Relaxed structures from a DFT study of a Si dangling bond (backed by two Si and one O) near the interface of HfO2 on Si(001)

They can include metastable forms and reference structures, such as a clean host or a free molecule. Learned potentials proposed many of the starting structures, and made any amorphous part.

A reaction's end (H4Hf39O90Si104), relaxed in r2SCAN:
237
Lattice="10.8885 0 0 0 10.8885 0 -0.3885 -0.5417 31.6355" pbc="T T T"
O 1.333 9.353 0.148
O 1.2 4.155 0.263
Si 7.638 8.379 0.378
Si 0.163 10.482 0.398
Si 5.359 10.706 0.419
Si 2.408 3.075 0.548
Si 7.446 3.181 0.727
Si 5.831 4.978 0.713
Si 10.873 5.192 0.65
Si 2.393 8.222 0.684
Si 1.235 1.317 1.679
Si 9.326 9.481 1.688
Si 6.534 1.338 1.833
Si 9.306 4.028 1.921
Si 3.977 4.114 1.925
Si 6.696 6.797 1.893
Si 3.928 9.504 1.877
Si 1.141 6.752 1.968
Si 8.014 -0.014 3.107
Si 10.727 2.608 3.147
Si 2.553 0.021 3.176
Si 5.285 8.13 3.228
Si 10.629 8.158 3.2
Si 5.22 2.663 3.279
Si 2.589 5.45 3.274
Si 8.054 5.475 3.293
Si 9.354 1.31 4.544
Si 1.193 4.023 4.534
Si 1.158 9.53 4.522
Si 6.668 9.523 4.529
Si 3.877 1.324 4.629
Si 6.63 4.069 4.574
Si 3.914 6.813 4.627
Si 9.384 6.811 4.655
Si 5.294 -0.032 5.924
Si 10.701 -0.029 5.929
Si 8.006 2.697 5.912
Si 10.761 5.409 5.934
Si 2.521 8.179 5.926
Si 7.99 8.177 5.949
Si 2.529 2.704 5.958
Si 5.272 5.424 5.957
Si 1.164 1.341 7.296
Si 6.642 1.341 7.298
Si 3.903 4.065 7.321
Si 9.369 4.063 7.275
Si 1.205 6.785 7.315
Si 6.636 6.805 7.296
Si 3.912 9.513 7.281
Si 9.354 9.514 7.323
Si 2.554 -0.009 8.63
Si 8.016 5.442 8.625
Si 7.993 -0.014 8.685
Si 5.278 2.7 8.671
Si 10.712 2.714 8.655
Si 2.559 5.432 8.696
Si 5.258 8.148 8.651
Si 10.714 8.141 8.674
Si 3.885 1.338 10.025
Si 9.364 1.367 10.027
Si 1.177 4.059 10.044
Si 6.662 4.098 9.991
Si 3.941 6.79 10.049
Si 9.354 6.773 10.04
Si 1.214 9.518 10.001
Si 6.602 9.505 10.031
Si -0.127 0.011 11.355
Si 5.234 -0.016 11.394
Si 2.538 2.696 11.412
Si 8.019 2.764 11.363
Si 5.31 5.415 11.396
Si 10.717 5.419 11.419
Si 7.947 8.111 11.381
Si 2.568 8.168 11.374
Si 9.348 9.53 12.61
Si 6.586 1.442 12.652
Si 3.945 4.042 12.742
Si 1.245 6.784 12.728
Si 1.186 1.35 12.821
Si 9.364 4.072 12.82
Si 6.633 6.744 12.83
Si 3.887 9.505 12.799
Si 8.017 0.105 13.86
Si 10.693 8.167 13.954
Si 2.653 5.43 14.101
Si 2.552 -0.004 14.202
Si -0.156 2.724 14.215
Si 5.291 2.722 14.163
Si 7.979 5.362 14.238
Si 5.231 8.115 14.155
Si 6.689 9.639 15.165
Si 9.157 1.424 15.422
Si 9.474 6.775 15.402
Si 1.11 9.456 15.42
Si 1.315 4.105 15.522
Si 3.98 1.317 15.586
Si 3.933 6.744 15.639
Si 6.65 3.964 15.667
Si 8.122 8.358 16.411
Si 10.309 -0.241 16.54
Si 2 7.666 16.644
Si 0.372 5.913 16.694
Si 5.581 0.019 16.794
Si 2.919 2.978 16.899
Si 5.162 5.194 17.074
Si 7.751 2.397 17.153
O 9.186 9.494 17.198
O 7.001 7.644 17.316
O 6.617 1.116 17.452
O 4.032 4.033 17.599
O 10.613 0.407 18.038
O 5.006 9.865 17.97
H 2.163 8.086 18.056
O 0.059 5.488 18.239
O 2.362 2.35 18.321
O 5.742 5.764 18.518
Hf 5.969 8.013 18.985
H 8.261 3.136 19.326
Hf 9.238 10.184 19.289
Hf 1.007 1.363 19.444
O 7.726 8.946 19.402
O 3.906 7.876 19.576
O 1.671 10.275 19.564
Hf 3.678 9.976 19.7
O 8.098 0.843 19.9
O 4.297 1.044 19.921
O 10.616 2.82 19.869
Hf 10.179 4.841 19.895
O 8.597 6.066 19.932
O 5.912 2.996 20.039
Hf 3.876 3.144 20.157
O 8.403 3.595 20.231
O 10.109 8.714 20.325
Hf 6.74 4.987 20.365
O 2.433 4.545 20.477
O 5.495 9.735 20.616
Hf 6.229 0.916 20.743
O 6.507 7.118 20.702
O 10.494 0.34 20.798
O 4.775 5.064 21.015
O 2.075 1.942 21.072
Hf 3.328 6.622 21.131
Hf 8.365 7.824 21.177
Hf 9.253 1.894 21.411
O 0.301 5.263 21.533
Hf 0.869 9.558 21.495
O 1.515 7.625 21.582
O 2.967 10.05 21.646
O 7.63 9.869 21.891
O 7.347 1.951 22.151
O 4.014 2.89 22.217
Hf 1.648 3.805 22.28
O 4.431 7.658 22.317
O 6.929 4.918 22.402
O 9.138 6.355 22.453
O 5.259 0.501 22.621
O -0.269 2.831 22.581
Hf 3.201 0.872 22.73
Hf 5.695 9.121 22.74
O 3.032 5.421 22.923
O 10.204 8.731 22.88
Hf 0.16 6.754 23.011
Hf 5.027 4.515 23.179
O 7.401 7.944 23.237
O 1.086 -0.25 23.265
O 9.241 0.736 23.367
O 2.024 2.254 23.671
Hf 8.616 9.722 23.718
Hf 7.833 5.977 24.008
Hf 0.216 1.469 24.108
Hf 6.805 1.49 24.069
O 0.867 5.026 24.053
O 6.043 3.259 24.324
O 1.658 7.716 24.345
O 6.666 10.354 24.418
O 3.317 -0.239 24.486
O 5.734 5.983 24.474
O 4.965 8.59 24.744
Hf 2.634 5.969 24.943
O 9.955 6.645 24.854
O 3.689 4.214 25.082
O 8.559 4.407 25.207
Hf 1.674 9.566 25.264
O 5.148 1.361 25.577
O 0.269 2.853 25.553
O 8.012 1.506 25.744
O 8.858 9.606 25.706
O 0.737 0.391 25.799
Hf 10.527 4.796 25.776
O 7.66 7.03 25.821
Hf 4.802 10.285 25.879
Hf 5.684 7.254 26.076
Hf 4.37 2.98 26.435
O 1.427 5.647 26.543
O 3.678 6.816 26.477
Hf 9.418 7.761 26.571
O 0.355 8.702 26.719
Hf 7.806 3.274 26.843
O 3.072 9.485 26.775
O 5.946 4.168 26.882
O 6.237 9.191 27.035
Hf 8.02 -0.148 27.311
Hf 0.485 1.818 27.375
O 2.508 2.688 27.363
O 9.782 3.375 27.359
O 9.902 5.985 27.513
O 4.505 0.33 27.925
O 9.829 0.486 27.864
O 7.108 1.686 28.007
Hf 2.352 6.662 28.114
O 6.13 6.724 28.094
O 8.908 8.89 28.216
O 1.444 0.213 28.551
O 7.833 4.316 28.735
O 3.685 5.277 28.671
Hf -0.06 9.713 28.697
O 4.747 2.945 28.769
Hf 3.137 9.926 28.8
Hf 5.866 4.883 28.874
Hf 10.093 4.622 29.027
O 1.652 8.458 28.988
O 0.531 2.971 29.103
O 6.941 -0.457 29.181
Hf 2.504 3.621 29.175
O 1.209 5.367 29.179
O 4.381 8.424 29.223
Hf 6.366 8.465 29.173
Hf 5.648 1.157 29.277
O 7.488 7.35 30.485
O 10.214 10.245 30.513
O 4.43 -0.046 30.628
O 2.785 2.425 30.749
O 5.372 4.87 30.789
H 7.26 2.299 30.879
O 9.777 5.124 30.914
H 2.658 7.001 31.164
O 6.085 9.013 31.566

A reaction's end (H4Hf39O90Si104), relaxed in r2SCAN:
237
Lattice="10.8885 0 0 0 10.8885 0 -0.3885 -0.5417 31.6355" pbc="T T T"
O 1.338 9.342 0.151
O 1.207 4.138 0.257
Si 7.635 8.367 0.369
Si 0.169 10.472 0.401
Si 5.353 10.694 0.425
Si 2.42 3.061 0.529
Si -0.005 5.176 0.649
Si 7.456 3.163 0.727
Si 5.839 4.957 0.72
Si 2.397 8.209 0.685
Si 1.25 1.303 1.675
Si 9.33 9.462 1.681
Si 6.543 1.319 1.832
Si 9.317 4.01 1.918
Si 3.985 4.091 1.922
Si 6.706 6.779 1.89
Si 3.934 9.484 1.884
Si 1.151 6.733 1.968
Si 8.023 -0.035 3.104
Si 10.74 2.591 3.144
Si 2.562 0.004 3.179
Si 5.296 8.11 3.229
Si 10.636 8.139 3.197
Si 5.23 2.643 3.278
Si 2.6 5.428 3.271
Si 8.065 5.456 3.291
Si 9.368 1.287 4.539
Si 1.206 4.002 4.533
Si 1.168 9.508 4.521
Si 6.681 9.502 4.529
Si 3.891 1.302 4.63
Si 6.643 4.047 4.572
Si 3.927 6.789 4.625
Si 9.397 6.789 4.654
Si 5.309 -0.055 5.925
Si 10.713 -0.051 5.927
Si 8.022 2.673 5.908
Si 10.774 5.386 5.933
Si 2.534 8.155 5.923
Si 8.004 8.154 5.948
Si 2.543 2.682 5.958
Si 5.286 5.401 5.956
Si 1.18 1.317 7.294
Si 6.66 1.317 7.297
Si 3.92 4.04 7.322
Si 9.386 4.035 7.273
Si 1.222 6.76 7.314
Si 6.652 6.78 7.295
Si 3.928 9.487 7.279
Si 9.369 9.489 7.323
Si 2.571 -0.035 8.627
Si 8.033 5.413 8.621
Si 8.012 -0.039 8.687
Si 5.297 2.675 8.67
Si 10.732 2.688 8.656
Si 2.578 5.407 8.698
Si 5.276 8.122 8.651
Si 10.731 8.116 8.672
Si 3.906 1.31 10.02
Si 9.386 1.34 10.029
Si 1.201 4.03 10.047
Si 6.681 4.072 9.992
Si 9.374 6.74 10.034
Si 1.234 9.491 9.998
Si 6.621 9.477 10.032
Si 3.96 6.764 10.051
Si -0.101 -0.016 11.355
Si 5.25 -0.044 11.392
Si 2.569 2.668 11.413
Si 8.041 2.739 11.363
Si 5.329 5.388 11.4
Si 10.739 5.392 11.418
Si 2.588 8.142 11.376
Si 7.967 8.074 11.374
Si 6.605 1.416 12.644
Si 9.375 9.486 12.595
Si 1.268 6.755 12.729
Si 1.222 1.318 12.82
Si 3.97 4.015 12.752
Si 9.389 4.045 12.819
Si 6.653 6.715 12.835
Si 3.907 9.477 12.803
Si 8.032 0.054 13.826
Si -0.171 8.136 13.956
Si 2.671 5.402 14.109
Si 2.583 -0.032 14.217
Si -0.118 2.696 14.202
Si 5.331 2.702 14.171
Si 8.008 5.337 14.241
Si 5.247 8.084 14.161
Si 6.709 9.61 15.161
Si 9.192 1.367 15.358
Si 9.499 6.75 15.406
Si 1.14 9.414 15.429
Si 1.33 4.084 15.533
Si 4.023 1.3 15.593
Si 6.699 3.936 15.687
Si 3.958 6.706 15.652
Si 8.137 8.329 16.41
Si 10.32 10.603 16.518
Si 0.368 5.872 16.73
Si 2.014 7.617 16.658
Si 5.639 0.014 16.8
Si 2.951 2.963 16.891
Si 7.86 2.357 17.108
Si 5.205 5.168 17.099
O 9.187 9.475 17.196
O 7.016 7.624 17.32
O 6.709 1.091 17.446
O 4.066 4.006 17.621
O 10.6 0.397 18.006
O 5.047 9.878 17.984
H 2.177 8.054 18.064
O 2.375 2.335 18.302
O 0.016 5.468 18.263
O 5.769 5.745 18.543
H 9.669 2.66 18.716
Hf 5.987 7.969 18.992
Hf 9.202 10.242 19.272
Hf 1.031 1.321 19.408
O 10.404 2.797 19.404
O 7.694 8.992 19.405
O 1.688 10.296 19.495
O 3.922 7.886 19.567
Hf 3.702 9.984 19.681
O 8.572 6.17 19.829
O 8.069 0.897 19.935
O 4.285 1.076 19.935
Hf 10.08 4.927 19.968
O 5.954 3.01 20.063
Hf 3.905 3.196 20.135
O 10.091 8.78 20.297
Hf 6.824 4.95 20.432
O 2.467 4.595 20.464
O 8.54 3.772 20.692
O 6.518 7.128 20.74
O 5.47 9.757 20.652
O 10.493 0.416 20.75
Hf 6.199 0.926 20.773
O 2.007 2.03 21.014
O 4.806 5.079 21.029
Hf 3.328 6.635 21.117
Hf 8.352 7.893 21.18
Hf 9.142 1.97 21.432
O 0.338 5.284 21.534
Hf 0.833 9.59 21.474
O 1.5 7.661 21.561
O 2.914 10.09 21.607
O 7.618 9.898 21.894
O 7.271 1.949 22.215
O 3.973 2.92 22.2
Hf 1.687 3.834 22.28
O 4.406 7.691 22.32
O 9.126 6.371 22.397
O -0.208 2.817 22.463
O 6.887 4.936 22.489
O 5.209 0.502 22.648
Hf 3.17 0.875 22.726
Hf 5.682 9.131 22.76
O 3.027 5.472 22.921
O 10.176 8.76 22.85
Hf 0.149 6.779 22.991
O 1.063 -0.217 23.244
Hf 4.989 4.553 23.197
O 7.406 7.976 23.252
O 9.22 0.789 23.379
O 2.03 2.277 23.671
Hf 8.607 9.771 23.725
Hf 7.827 6.016 24.009
Hf 0.203 1.511 24.07
Hf 6.738 1.5 24.127
O 0.857 5.061 24.05
O 1.623 7.759 24.328
O 5.892 3.245 24.402
O 6.659 10.367 24.419
O 3.295 -0.232 24.48
O 5.724 6.002 24.501
O 9.926 6.673 24.829
O 4.954 8.599 24.757
Hf 2.609 6.03 24.949
O 3.634 4.275 25.077
O 8.538 4.429 25.211
Hf 1.643 9.599 25.261
O 0.239 2.887 25.52
O 5.127 1.331 25.628
O 8.841 9.634 25.709
O 0.71 0.428 25.77
O 7.978 1.533 25.762
Hf 10.514 4.831 25.767
O 7.652 7.052 25.835
Hf 4.758 10.274 25.911
Hf 5.678 7.263 26.095
Hf 4.392 3.03 26.375
O 1.407 5.7 26.546
O 3.663 6.852 26.487
Hf 9.404 7.788 26.574
O 0.334 8.739 26.711
O 3.029 9.51 26.785
Hf 7.812 3.3 26.87
O 5.955 4.202 26.886
O 6.215 9.2 27.05
Hf 8.005 -0.127 27.327
Hf 0.486 1.846 27.349
O 2.515 2.711 27.323
O 9.792 3.406 27.354
O 9.89 6.012 27.511
O 9.817 0.52 27.857
O 4.493 0.312 27.958
O 7.103 1.707 28.032
Hf 2.361 6.693 28.132
O 6.121 6.738 28.108
O 8.9 8.919 28.215
O 1.432 0.24 28.536
O 4.741 2.955 28.75
O 7.835 4.331 28.747
O 3.692 5.293 28.67
Hf -0.075 9.743 28.69
Hf 3.111 9.946 28.828
Hf 5.864 4.894 28.884
Hf 10.115 4.645 29.025
O 1.622 8.48 28.993
O 0.546 2.988 29.084
Hf 2.523 3.624 29.147
O 6.925 -0.446 29.191
O 1.219 5.382 29.176
O 4.335 8.408 29.21
Hf 6.329 8.479 29.186
Hf 5.633 1.172 29.286
O 7.474 7.348 30.471
O 10.222 10.251 30.518
O 4.412 -0.06 30.637
O 2.794 2.423 30.726
O 5.369 4.852 30.796
H 7.264 2.284 30.878
O 9.79 5.122 30.916
H 2.661 6.992 31.161
O 6.072 8.997 31.556

A reaction's end (H4Hf39O90Si104), relaxed in r2SCAN:
237
Lattice="10.8885 0 0 0 10.8885 0 -0.3885 -0.5417 31.6355" pbc="T T T"
O 1.335 9.345 0.156
O 1.197 4.143 0.27
Si 7.642 8.377 0.377
Si 0.165 10.475 0.397
Si 5.365 10.708 0.424
Si 2.411 3.068 0.536
Si 10.874 5.184 0.648
Si 7.451 3.174 0.729
Si 5.834 4.968 0.718
Si 2.398 8.214 0.682
Si 1.241 1.309 1.673
Si 9.331 9.472 1.688
Si 6.542 1.332 1.838
Si 9.309 4.02 1.92
Si 3.98 4.1 1.922
Si 6.701 6.789 1.89
Si 3.933 9.496 1.874
Si 1.146 6.742 1.964
Si 8.019 -0.025 3.105
Si 10.732 2.597 3.14
Si 2.556 0.011 3.17
Si 5.287 8.119 3.223
Si 10.633 8.147 3.196
Si 5.223 2.653 3.278
Si 2.592 5.437 3.267
Si 8.056 5.466 3.29
Si 9.36 1.297 4.537
Si 1.196 4.01 4.526
Si 1.162 9.518 4.516
Si 6.671 9.511 4.523
Si 3.88 1.31 4.623
Si 6.633 4.058 4.57
Si 3.917 6.8 4.619
Si 9.388 6.799 4.65
Si 5.296 -0.047 5.915
Si 10.704 -0.042 5.92
Si 2.531 2.69 5.949
Si 8.01 2.683 5.902
Si 5.274 5.411 5.949
Si 10.764 5.394 5.924
Si 2.524 8.164 5.916
Si 7.992 8.163 5.941
Si 1.167 1.326 7.286
Si 6.645 1.325 7.285
Si 3.906 4.05 7.31
Si 9.373 4.046 7.264
Si 1.208 6.769 7.303
Si 6.638 6.791 7.287
Si 3.915 9.497 7.27
Si 9.356 9.499 7.313
Si 2.555 -0.027 8.617
Si 10.716 2.697 8.645
Si 8.018 5.423 8.61
Si 5.259 8.131 8.641
Si 7.994 -0.03 8.673
Si 5.281 2.682 8.655
Si 2.562 5.415 8.684
Si 10.716 8.124 8.66
Si 3.89 1.318 10.006
Si 9.366 1.348 10.012
Si 1.183 4.041 10.033
Si 6.663 4.079 9.973
Si 3.939 6.773 10.037
Si 9.357 6.751 10.021
Si 1.217 9.498 9.986
Si 6.604 9.487 10.018
Si -0.126 -0.011 11.336
Si 8.021 2.747 11.344
Si 5.229 -0.039 11.378
Si 2.547 2.673 11.393
Si 5.31 5.394 11.377
Si 10.724 5.407 11.404
Si 2.566 8.148 11.365
Si 7.948 8.085 11.359
Si 6.584 1.425 12.626
Si 9.357 9.491 12.585
Si 3.94 4.03 12.725
Si 1.244 6.768 12.725
Si 1.197 1.321 12.793
Si 9.368 4.056 12.794
Si 6.627 6.725 12.807
Si 3.885 9.482 12.789
Si 7.99 0.042 13.808
Si 10.692 8.146 13.958
Si 5.274 2.693 14.134
Si 2.649 5.411 14.095
Si 5.222 8.081 14.142
Si 2.546 -0.033 14.194
Si -0.123 2.723 14.169
Si 7.999 5.367 14.207
Si 6.685 9.591 15.152
Si 9.242 1.317 15.302
Si 9.472 6.764 15.413
Si 1.122 9.417 15.431
Si 1.315 4.09 15.518
Si 3.966 1.301 15.567
Si 6.598 4.02 15.61
Si 3.925 6.721 15.641
Si 8.115 8.34 16.435
Si 10.329 10.599 16.559
Si 0.341 5.864 16.72
Si 1.986 7.617 16.662
Si 5.556 -0.018 16.751
Si 7.686 2.289 16.79
Si 2.914 2.961 16.893
Si 5.146 5.202 17.108
O 9.181 9.484 17.201
O 6.641 1.103 17.331
O 6.98 7.647 17.329
O 4.032 4.016 17.574
O 10.587 0.428 18.021
H 8.389 2.832 17.979
O 5.005 9.888 17.964
H 2.169 8.049 18.066
O -0.014 5.415 18.23
O 2.35 2.322 18.289
O 5.735 5.756 18.535
Hf 5.973 8.001 19.034
Hf 9.225 10.233 19.307
O 7.714 8.985 19.405
Hf 0.992 1.399 19.462
O 1.67 10.295 19.54
O 3.907 7.89 19.577
Hf 3.674 10.001 19.704
O 10.572 2.841 19.785
O 8.575 6.153 19.845
O 8.082 0.901 19.881
O 4.327 1.063 19.929
O 5.972 3.016 20.029
Hf 10.112 4.861 19.972
Hf 3.938 3.171 20.202
O 10.112 8.746 20.304
Hf 6.827 4.959 20.442
O 2.478 4.56 20.482
O 5.486 9.729 20.622
O 8.501 3.779 20.657
O 6.515 7.131 20.746
O 10.483 0.38 20.784
Hf 6.244 0.898 20.772
O 2.084 1.971 21.069
O 4.813 5.063 21.051
Hf 3.335 6.62 21.136
Hf 8.381 7.853 21.171
Hf 9.207 2.012 21.382
O 0.346 5.283 21.545
Hf 0.857 9.584 21.477
O 1.52 7.65 21.578
O 2.95 10.073 21.634
O 7.625 9.904 21.884
O 7.307 1.945 22.182
O 4.046 2.885 22.238
Hf 1.662 3.815 22.284
O 4.419 7.672 22.329
O 9.139 6.356 22.415
O 6.9 4.949 22.493
O 5.243 0.474 22.643
O -0.225 2.831 22.559
Hf 3.198 0.873 22.743
Hf 5.698 9.118 22.751
O 3.035 5.44 22.933
O 10.186 8.744 22.852
Hf 0.162 6.773 23
Hf 5.018 4.534 23.221
O 7.417 7.97 23.244
O 1.074 -0.238 23.262
O 9.222 0.778 23.398
O 2.04 2.266 23.683
Hf 8.622 9.764 23.716
Hf 7.838 6.016 24.016
Hf 0.21 1.487 24.09
Hf 6.787 1.496 24.094
O 0.866 5.049 24.061
O 1.641 7.738 24.345
O 5.99 3.255 24.401
O 6.676 10.363 24.431
O 3.305 -0.244 24.493
O 5.73 6 24.513
O 9.938 6.665 24.839
O 4.97 8.598 24.753
Hf 2.621 6 24.95
O 3.668 4.248 25.091
O 8.55 4.428 25.213
Hf 1.662 9.586 25.266
O 0.254 2.869 25.543
O 5.133 1.344 25.593
O 8.868 9.625 25.706
O 0.73 0.408 25.797
O 8 1.522 25.765
Hf 10.52 4.813 25.769
O 7.656 7.052 25.841
Hf 4.789 10.282 25.895
Hf 5.679 7.263 26.097
Hf 4.387 3.002 26.409
O 1.416 5.668 26.549
O 3.665 6.84 26.49
Hf 9.414 7.78 26.572
O 0.354 8.716 26.732
Hf 7.804 3.295 26.849
O 3.059 9.496 26.787
O 5.945 4.194 26.896
O 6.235 9.206 27.05
Hf 8.016 -0.127 27.312
O 2.514 2.702 27.345
Hf 0.486 1.834 27.363
O 9.781 3.39 27.359
O 9.898 6 27.512
O 4.502 0.331 27.941
O 9.826 0.504 27.866
O 7.102 1.707 28.019
Hf 2.341 6.677 28.121
O 6.125 6.739 28.111
O 8.903 8.906 28.217
O 1.441 0.228 28.552
O 7.832 4.331 28.743
O 3.683 5.296 28.681
Hf -0.063 9.728 28.691
O 4.74 2.958 28.766
Hf 3.13 9.938 28.809
Hf 5.864 4.896 28.881
Hf 10.097 4.634 29.022
O 1.648 8.471 29.002
O 0.538 2.983 29.094
O 6.942 -0.438 29.192
Hf 2.513 3.628 29.158
O 1.207 5.376 29.184
O 4.386 8.447 29.242
Hf 6.369 8.485 29.177
Hf 5.642 1.172 29.28
O 7.492 7.355 30.486
O 10.215 10.243 30.517
O 4.433 -0.03 30.647
O 2.786 2.429 30.738
O 5.366 4.865 30.798
H 7.272 2.294 30.884
O 9.776 5.12 30.917
H 2.663 6.994 31.163
O 6.093 9.017 31.576

A reaction's end (H4Hf39O90Si104), relaxed in r2SCAN:
237
Lattice="10.8885 0 0 0 10.8885 0 -0.3885 -0.5417 31.6355" pbc="T T T"
O 1.349 9.363 0.154
O 1.206 4.159 0.263
Si 7.648 8.384 0.379
Si 0.17 10.484 0.399
Si 5.37 10.712 0.427
Si 2.414 3.078 0.539
Si 10.879 5.195 0.646
Si 7.457 3.185 0.726
Si 5.837 4.979 0.718
Si 2.405 8.227 0.684
Si 1.244 1.321 1.674
Si 9.336 9.482 1.69
Si 6.547 1.344 1.834
Si 9.315 4.032 1.92
Si 3.984 4.112 1.922
Si 6.706 6.8 1.891
Si 3.94 9.506 1.879
Si 1.15 6.755 1.962
Si 8.027 -0.01 3.104
Si 10.739 2.613 3.143
Si 2.564 0.026 3.172
Si 5.297 8.133 3.227
Si 10.641 8.161 3.197
Si 5.231 2.667 3.276
Si 2.599 5.453 3.267
Si 8.065 5.48 3.289
Si 9.368 1.314 4.537
Si 1.205 4.028 4.528
Si 1.17 9.534 4.516
Si 6.681 9.528 4.525
Si 3.889 1.327 4.624
Si 6.641 4.074 4.568
Si 3.925 6.816 4.62
Si 9.396 6.815 4.651
Si 5.308 -0.027 5.918
Si 10.715 -0.024 5.921
Si 8.02 2.703 5.901
Si 5.285 5.429 5.948
Si 10.774 5.413 5.927
Si 2.534 8.183 5.917
Si 8.004 8.183 5.943
Si 2.542 2.709 5.95
Si 1.178 1.346 7.286
Si 6.659 1.348 7.287
Si 3.918 4.071 7.312
Si 9.381 4.066 7.264
Si 1.219 6.79 7.305
Si 6.648 6.811 7.286
Si 3.925 9.517 7.271
Si 9.368 9.519 7.315
Si 2.567 -0.005 8.618
Si 10.727 2.719 8.643
Si 8.03 5.447 8.611
Si 5.271 8.153 8.64
Si 8.01 -0.005 8.675
Si 5.296 2.708 8.658
Si 2.575 5.439 8.685
Si 10.729 8.148 8.662
Si 3.903 1.344 10.005
Si 9.386 1.371 10.018
Si 1.193 4.064 10.029
Si 6.677 4.107 9.979
Si 3.953 6.797 10.039
Si 9.37 6.777 10.022
Si 1.231 9.521 9.991
Si 6.616 9.513 10.014
Si -0.103 0.016 11.348
Si 8.039 2.774 11.345
Si 5.244 -0.014 11.375
Si 2.56 2.702 11.388
Si 5.324 5.426 11.385
Si 10.736 5.429 11.401
Si 7.963 8.119 11.355
Si 2.581 8.172 11.369
Si 6.599 1.449 12.619
Si 9.368 9.524 12.589
Si 3.95 4.055 12.723
Si 1.257 6.788 12.724
Si 1.228 1.351 12.803
Si 9.386 4.082 12.796
Si 6.646 6.768 12.809
Si 3.903 9.51 12.791
Si 8.024 0.101 13.815
Si 10.704 8.171 13.951
Si 5.306 2.732 14.123
Si 2.664 5.435 14.099
Si 2.58 -0.005 14.209
Si -0.106 2.74 14.172
Si 8.008 5.396 14.197
Si 5.239 8.123 14.154
Si 6.719 9.642 15.151
Si 9.212 1.411 15.329
Si 9.49 6.781 15.405
Si 1.123 9.454 15.422
Si 1.33 4.107 15.521
Si 4.018 1.347 15.578
Si 6.642 4.019 15.593
Si 3.942 6.748 15.642
Si 8.124 8.351 16.417
Si 10.315 -0.241 16.533
Si 1.997 7.655 16.65
Si 0.363 5.89 16.718
Si 5.593 0.008 16.775
Si 2.931 2.979 16.904
Si 7.996 2.645 16.964
Si 5.175 5.202 17.083
O 9.179 9.504 17.19
O 6.979 7.663 17.305
O 6.732 1.165 17.449
O 4.049 4.034 17.578
O 10.603 0.413 18.022
O 5.045 9.92 17.989
H 2.172 8.095 18.053
O 0.027 5.453 18.239
O 2.379 2.324 18.307
H 7.127 0.996 18.358
O 5.76 5.753 18.523
Hf 5.976 7.961 19.021
Hf 9.242 10.183 19.288
Hf 0.993 1.382 19.445
O 7.717 8.946 19.405
O 3.906 7.863 19.566
O 1.66 10.279 19.561
Hf 3.665 9.963 19.718
O 7.973 0.837 19.761
O 10.577 2.815 19.795
O 8.573 6.129 19.85
Hf 10.104 4.832 19.931
O 4.32 1.024 19.965
O 5.957 2.978 20.042
Hf 3.929 3.14 20.201
O 10.112 8.708 20.299
Hf 6.82 4.919 20.42
O 2.464 4.533 20.484
O 5.468 9.687 20.645
O 8.496 3.749 20.654
O 6.507 7.098 20.737
O 10.432 0.357 20.758
Hf 6.21 0.836 20.842
O 4.801 5.033 21.033
O 2.062 1.938 21.075
Hf 3.325 6.585 21.124
Hf 8.368 7.818 21.162
Hf 9.207 1.999 21.37
O 0.315 5.256 21.526
Hf 0.848 9.557 21.48
O 1.511 7.627 21.574
O 2.946 10.037 21.646
O 7.596 9.92 21.887
O 7.316 1.906 22.184
O 4.033 2.855 22.238
Hf 1.637 3.795 22.273
O 4.409 7.628 22.327
O 9.124 6.339 22.424
O 6.887 4.93 22.48
O -0.261 2.805 22.557
O 5.22 0.444 22.683
Hf 3.17 0.853 22.75
O 10.175 8.726 22.846
Hf 5.675 9.079 22.767
O 3.019 5.41 22.922
Hf 0.147 6.748 22.993
O 1.068 -0.247 23.25
Hf 5.008 4.51 23.211
O 7.4 7.954 23.228
O 9.214 0.749 23.409
O 2.014 2.254 23.677
Hf 8.607 9.74 23.713
O 0.85 5.027 24.05
Hf 7.822 5.99 24.012
Hf 0.19 1.463 24.098
Hf 6.793 1.475 24.108
O 1.631 7.72 24.34
O 5.987 3.234 24.384
O 3.285 -0.247 24.512
O 5.716 5.982 24.507
O 6.671 10.342 24.452
O 9.931 6.648 24.838
O 4.949 8.582 24.753
Hf 2.611 5.978 24.94
O 3.661 4.226 25.087
O 8.538 4.411 25.212
Hf 1.654 9.561 25.279
O 0.243 2.85 25.545
O 5.14 1.333 25.608
O 8.869 9.609 25.702
O 0.716 0.385 25.797
O 8.005 1.511 25.769
Hf 10.509 4.795 25.767
O 7.644 7.042 25.829
Hf 4.781 10.271 25.9
Hf 5.668 7.246 26.096
Hf 4.377 2.988 26.414
O 1.405 5.649 26.539
O 3.654 6.818 26.481
Hf 9.405 7.763 26.568
O 0.35 8.69 26.737
O 3.053 9.471 26.794
Hf 7.796 3.284 26.856
O 5.936 4.184 26.89
O 6.224 9.188 27.048
Hf 8.01 -0.142 27.307
O 2.505 2.687 27.347
Hf 0.477 1.818 27.367
O 9.773 3.377 27.36
O 9.886 5.985 27.509
O 4.489 0.317 27.942
O 9.818 0.488 27.868
O 7.094 1.694 28.017
Hf 2.328 6.664 28.111
O 6.117 6.727 28.109
O 8.894 8.891 28.213
O 1.432 0.212 28.551
O 7.822 4.32 28.744
O 3.671 5.285 28.675
Hf -0.072 9.713 28.695
O 4.733 2.948 28.764
Hf 3.123 9.921 28.817
Hf 5.851 4.885 28.88
Hf 10.088 4.623 29.023
O 1.641 8.454 29.003
O 0.528 2.969 29.096
O 6.936 -0.448 29.185
Hf 2.502 3.617 29.159
O 1.196 5.365 29.176
O 4.385 8.438 29.249
Hf 6.368 8.474 29.179
Hf 5.634 1.16 29.279
O 7.497 7.357 30.488
O 10.21 10.238 30.518
O 4.431 -0.035 30.648
O 2.786 2.426 30.74
O 5.364 4.871 30.797
H 7.275 2.305 30.881
O 9.776 5.124 30.914
H 2.669 7.006 31.164
O 6.097 9.021 31.575
